Relaxed surfaces of Ba2GaBiO6 (Fm-3m)

Miller indices refer to the conventional cell with roughly a = 8.2 Å. A slab's termination, or an adsorbate's site, needn't be the most stable one. Unless it was free, the lattice is the bulk crystal's, which may come from another functional.

A (311) slab (20 Ba, 10 Bi, 10 Ga and 60 O atoms), relaxed in r2SCAN+rVV10 with the first 38 atoms held:
100
Lattice="5.7947 0 0 0 19.2189 0 0 0 28.1544" pbc="T T F"
O 1.412 1.277 12.208
O 4.383 1.277 12.208
Ba 2.897 6.115 12.224
O 1.485 10.887 12.208
O 4.31 10.887 12.208
Ba 0 15.725 12.224
O 0 6.093 12.271
O 2.897 15.703 12.271
Bi 2.897 2.621 12.842
Bi 0 12.23 12.842
O 2.897 8.758 13.413
O 0 18.367 13.413
O 1.412 3.964 13.475
O 4.383 3.964 13.475
Ba 0 8.736 13.459
O 1.485 13.574 13.475
O 4.31 13.574 13.475
Ba 2.897 18.345 13.459
Ga 0 5.242 14.077
Ga 2.897 14.851 14.077
Ba 0 1.747 14.695
O 2.897 1.725 14.742
O 1.412 6.519 14.679
O 4.383 6.519 14.679
O 0 11.335 14.742
Ba 2.897 11.357 14.695
O 1.485 16.128 14.679
O 4.31 16.128 14.679
Bi 2.897 7.862 15.313
Bi 0 17.472 15.313
O 0 4.39 15.884
Ba 2.897 4.368 15.93
O 1.412 9.206 15.946
O 4.383 9.206 15.946
Ba 0 13.977 15.93
O 2.897 13.999 15.884
O 1.485 18.815 15.946
O 4.31 18.815 15.946
Bi 5.791 2.452 7.516
O 5.703 12.939 8.033
O 4.431 12.394 8.465
Ba 0.003 17.514 8.539
O 2.903 17.662 8.547
O 1.559 3.173 8.623
O 4.238 3.189 8.625
O 0.005 8.062 8.553
O 5.784 0.802 8.732
Ba 2.882 8.013 8.688
Ga 2.892 4.37 9.297
Ga 0.002 14.151 9.395
O 1.459 15.246 9.601
Ba 2.899 0.931 9.676
O 1.574 5.708 9.696
O 4.196 5.726 9.706
Ba 5.753 10.461 9.716
O 4.473 15.359 9.719
O 2.831 10.354 9.834
Bi 5.789 6.983 10.295
Bi 2.895 16.635 10.311
Ba 2.933 12.884 10.776
O 0.077 13.101 10.91
O 1.328 18.012 10.923
O 4.419 18.045 10.941
O 2.897 3.498 10.987
Ba 5.794 3.577 10.995
O 4.317 8.308 11.037
O 1.479 8.259 11.067
Ga 2.874 9.578 11.553
Ga 5.788 19.17 11.753
Ga 0.006 10.532 16.401
Ga 2.92 0.904 16.601
O 1.477 2.174 17.117
O 4.315 2.224 17.088
Ba 0 6.906 17.16
O 2.899 6.985 17.167
O 1.375 11.656 17.214
O 4.466 11.689 17.231
O 5.718 16.601 17.244
Ba 2.861 16.818 17.379
Bi 2.9 13.066 17.843
Bi 0.006 3.5 17.859
O 2.963 0.129 18.32
Ba 0.042 0.022 18.439
O 1.6 4.756 18.448
O 1.321 14.343 18.436
O 4.223 4.776 18.459
Ba 2.895 9.552 18.479
O 4.336 14.455 18.551
Ga 5.794 15.551 18.76
Ga 2.902 6.113 18.857
O 0.009 9.681 19.423
Ba 2.912 2.47 19.466
O 1.553 7.293 19.525
O 4.232 7.31 19.536
O 5.791 2.421 19.601
O 2.892 12.04 19.607
Ba 5.792 12.188 19.615
O 1.36 17.306 19.689
O 0.086 16.764 20.12
Bi 0.003 8.03 20.639

A (311) slab (10 Ba, 5 Bi, 5 Ga and 30 O atoms), relaxed in r2SCAN+rVV10 with the first 20 atoms held:
50
Lattice="5.7947 0 0 -2.8974 9.6094 0 0 0 27.5834" pbc="T T F"
Ga 0 0 11.606
O 1.412 1.277 12.208
O 4.383 1.277 12.208
Ba 2.897 6.115 12.224
O 0 6.093 12.271
Bi 2.897 2.621 12.842
O 2.897 8.758 13.413
O 1.412 3.964 13.475
O 4.383 3.964 13.475
Ba 0 8.736 13.459
Ga 0 5.242 14.077
Ba 0 1.747 14.695
O 2.897 1.725 14.742
O -1.412 6.519 14.679
O 1.412 6.519 14.679
Bi 2.897 7.862 15.313
O 0 4.39 15.884
Ba 2.897 4.368 15.93
O -1.412 9.206 15.946
O 1.412 9.206 15.946
Bi 0 2.256 7.679
O 0.001 8.083 8.498
O 1.557 3.191 8.591
O 4.236 3.19 8.589
Ba 2.897 7.866 8.61
O 0 0.847 9.203
Ga 2.898 4.353 9.296
O -1.592 5.731 9.687
O 1.593 5.731 9.688
Ba 2.897 0.901 9.767
Bi 0 7.015 10.262
O -1.523 8.424 10.92
O 1.522 8.424 10.921
O 2.898 3.535 10.987
Ba 0 3.566 11.014
Ga 2.933 0.892 16.597
O 4.347 2.204 17.068
O 1.559 2.262 17.143
O 2.854 7.016 17.259
Ba -0.039 7.178 17.348
Bi 0.003 3.507 17.833
O 2.961 0.14 18.326
Ba 0.045 0.014 18.415
O 4.148 4.686 18.475
O 1.325 4.98 18.58
Ga 2.868 5.926 18.769
Ba 2.919 2.391 19.52
O 0.008 2.421 19.565
O -1.508 7.731 19.71
O 3.025 7.192 20.097

A (110) slab (8 Ba, 4 Bi, 4 Ga and 24 O atoms), relaxed in r2SCAN+rVV10:
40
Lattice="5.7947 0 0 0 8.195 0 0 0 27.4625" pbc="T T F"
O 1.281 0 8.054
O 4.514 0 8.054
Bi 2.897 0 9.178
O 2.897 2.336 9.193
O 2.897 5.859 9.193
Ba 0 1.918 9.277
Ba 0 6.277 9.277
Ga 2.897 4.097 9.692
O 1.392 4.097 10.775
O 4.403 4.097 10.775
O 1.461 0 10.862
O 4.333 0 10.862
Ga 0 0 12.231
O 0 1.99 12.265
Ba 2.897 1.981 12.275
Bi 0 4.097 12.309
O 0 6.205 12.265
Ba 2.897 6.214 12.275
O 1.4 0 13.704
O 4.395 0 13.704
O 1.498 4.097 13.758
O 4.297 4.097 13.758
Bi 2.897 0 15.154
Ba 0 2.116 15.187
O 2.897 2.107 15.198
Ga 2.897 4.097 15.232
Ba 0 6.079 15.187
O 2.897 6.088 15.198
O 1.436 4.097 16.601
O 4.359 4.097 16.601
O 1.505 0 16.687
O 4.29 0 16.687
Ga 0 0 17.77
Ba 2.897 2.18 18.186
Ba 2.897 6.015 18.186
O 0 1.762 18.269
Bi 0 4.097 18.284
O 0 6.433 18.269
O 1.617 4.097 19.408
O 4.178 4.097 19.408

A (210) slab (12 Ba, 6 Bi, 6 Ga and 36 O atoms), relaxed in r2SCAN+rVV10:
60
Lattice="8.195 0 0 -4.0975 9.1622 0 0 0 26.8409" pbc="T T F"
O -0.007 1.719 7.951
Ba 2.004 6.522 8.128
O 2.328 3.692 8.464
O 5.891 3.371 8.79
Bi -0.078 3.48 8.798
O 3.936 8.152 8.849
O 0.186 8.225 9.05
Ga 4.079 3.704 9.12
O -0.014 5.394 9.327
Ba 2.062 0.627 9.433
Ba 6.153 0.805 9.767
O 4.026 5.365 9.899
O 3.896 2.46 10.517
O 0.057 2.817 10.748
Bi 4.144 7.305 10.683
O -1.973 7.368 10.748
Ga -0.009 7.437 10.722
O 2.012 7.18 10.773
O 0.004 0.099 11.535
Ba -2.024 4.604 11.588
Ba 2.018 4.552 11.62
O 0.032 9.051 11.81
O -0.049 6.254 12.306
O 6.176 1.883 12.407
Ga 0.005 1.802 12.479
Bi 4.079 1.817 12.529
O 1.991 1.825 12.617
O 4.191 6.449 12.6
O 4.122 3.758 13.322
Ba 2.094 8.223 13.416
Ba -2.094 8.269 13.425
O -0.024 3.572 13.519
O -0.094 0.881 14.241
O 2.106 5.504 14.224
Bi 0.018 5.513 14.312
O -2.079 5.447 14.434
Ga 4.093 5.528 14.362
O 4.147 1.076 14.535
O -0.032 7.441 15.031
Ba 2.08 2.778 15.221
Ba 6.122 2.726 15.253
O 4.094 7.231 15.306
O 2.085 0.15 16.068
O 4.041 4.513 16.093
Ga 0.009 9.056 16.119
O 1.973 9.124 16.093
Bi 8.149 0.024 16.158
O 0.202 4.87 16.324
O 0.072 1.965 16.941
Ba -2.055 6.525 17.073
Ba 2.036 6.703 17.408
O 4.111 1.936 17.514
Ga 0.018 3.625 17.721
O -0.186 8.267 17.791
Bi 4.175 3.85 18.043
O 4.259 8.34 17.992
O 6.402 3.958 18.051
O 1.77 3.638 18.377
Ba 2.094 0.808 18.713
O 4.104 5.611 18.889

A (100) slab (6 Ba, 3 Bi, 3 Ga and 18 O atoms), relaxed in r2SCAN+rVV10 with the first 10 atoms held:
30
Lattice="5.7947 0 0 0 5.7947 0 0 0 26.0953" pbc="T T F"
Ba 2.897 0 12.049
Ba 0 2.897 12.049
O 2.897 2.897 11.997
O 0 0 12.101
Ga 0 0 14.098
O 1.412 1.412 14.098
O 4.383 1.412 14.098
Bi 2.897 2.897 14.098
O 1.412 4.383 14.098
O 4.383 4.383 14.098
O 0 0 7.902
O 2.897 2.897 7.995
Ba 2.897 0 8.079
Ba 0 2.897 8.079
Ga 2.897 2.897 9.921
Bi 0 0 10.004
O 1.482 1.482 9.972
O 4.313 1.482 9.972
O 1.482 4.313 9.972
O 4.313 4.313 9.972
O 0 0 16.139
Ba 2.897 0 16.19
Ba 0 2.897 16.19
O 2.897 2.897 16.184
Ga 2.897 2.897 18.107
Bi 0 0 18.23
O 1.51 1.51 18.156
O 4.285 1.51 18.156
O 1.51 4.285 18.156
O 4.285 4.285 18.156
